Computed properties of Rb2TaSI5 (I4mm)

This crystal was built from Cs2TaSBr5 (I4mm; itself a constructed crystal) by replacing Cs by Rb, then replacing Br by I.

How was it computed?
We optimised the atoms and lattice with plane-wave HSE06 in our DFT code, keeping the symmetry. For comparison we relaxed it with r2SCAN (our DFT code) and the machine-learned potential PET-OMAD-S.

Computing times, on virtual CPUs of a shared AMD EPYC server
Method | k-points | One run
HSE06 (our DFT code) | 5×5×5 | 63 s on 8 CPUs
r2SCAN (our DFT code) | 5×5×5 | 89 s on 1 CPU
rSCAN (GPAW) | 5×5×5 | not given
OFR2 (VASP) | 5×5×5 | not given
RS-DDH (our DFT code) | 3×3×3 | 1.8 min on 2 CPUs
PET-OMAD-S | n/a | under 1 s on 1 CPU
One run is the wall time to compute the 9-atom cell from scratch, at fixed geometry with those k-points, plus any analysis of its bands, orbitals and charges, which differs between methods. One run of RS-DDH (our DFT code) leaves out the run for its permittivity.

A machine-learned potential finds that this structure, once disturbed, distorts and gains at least 5 meV per atom. Spin-orbit coupling is left out of the properties listed below, though the crystal holds I. The formation energy's elemental references include the I2 molecule and the S8 molecule.

What does the calculation predict?
Property | HSE06 | r2SCAN | PET-OMAD-S
Band gap (eV) | 1.82 | 1.12 | n/a
Formation energy (eV/atom) | −1.171 | −1.281 | −1.088
Volume per atom (Å³) | 42.08 | 40.90 | 38.17
Highest TO phonon at Γ (cm⁻¹) | 497 | 482 | 469

In HSE06 the gap is nearly direct. The hybrid RS-DDH in our DFT code disagrees on the band gap, giving 2.55 eV. Local-orbital rev-vdW-DF2 in the program CP2K disagrees on the band gap, giving 0.66 eV.

What is known of its stability?
At 0 K, HSE06 finds a vibration that is very soft or unstable.

Where are the atoms?
data_Rb2TaSI5
_symmetry_space_group_name_H-M 'I4mm'
_symmetry_Int_Tables_number 107
_cell_length_a 8.082
_cell_length_b 8.082
_cell_length_c 11.598
_cell_angle_alpha 90
_cell_angle_beta 90
_cell_angle_gamma 90
loop_
_atom_site_label
_atom_site_fract_x
_atom_site_fract_y
_atom_site_fract_z
S1 0 0 0.0335
I1 0 0 0.481
I2 0.2429 0.2429 0.2478
Rb1 0 0.5 0.001
Ta1 0 0 0.2206

Ta has 5 I at 2.79 to 3.02 and 1 S at 2.17 Å.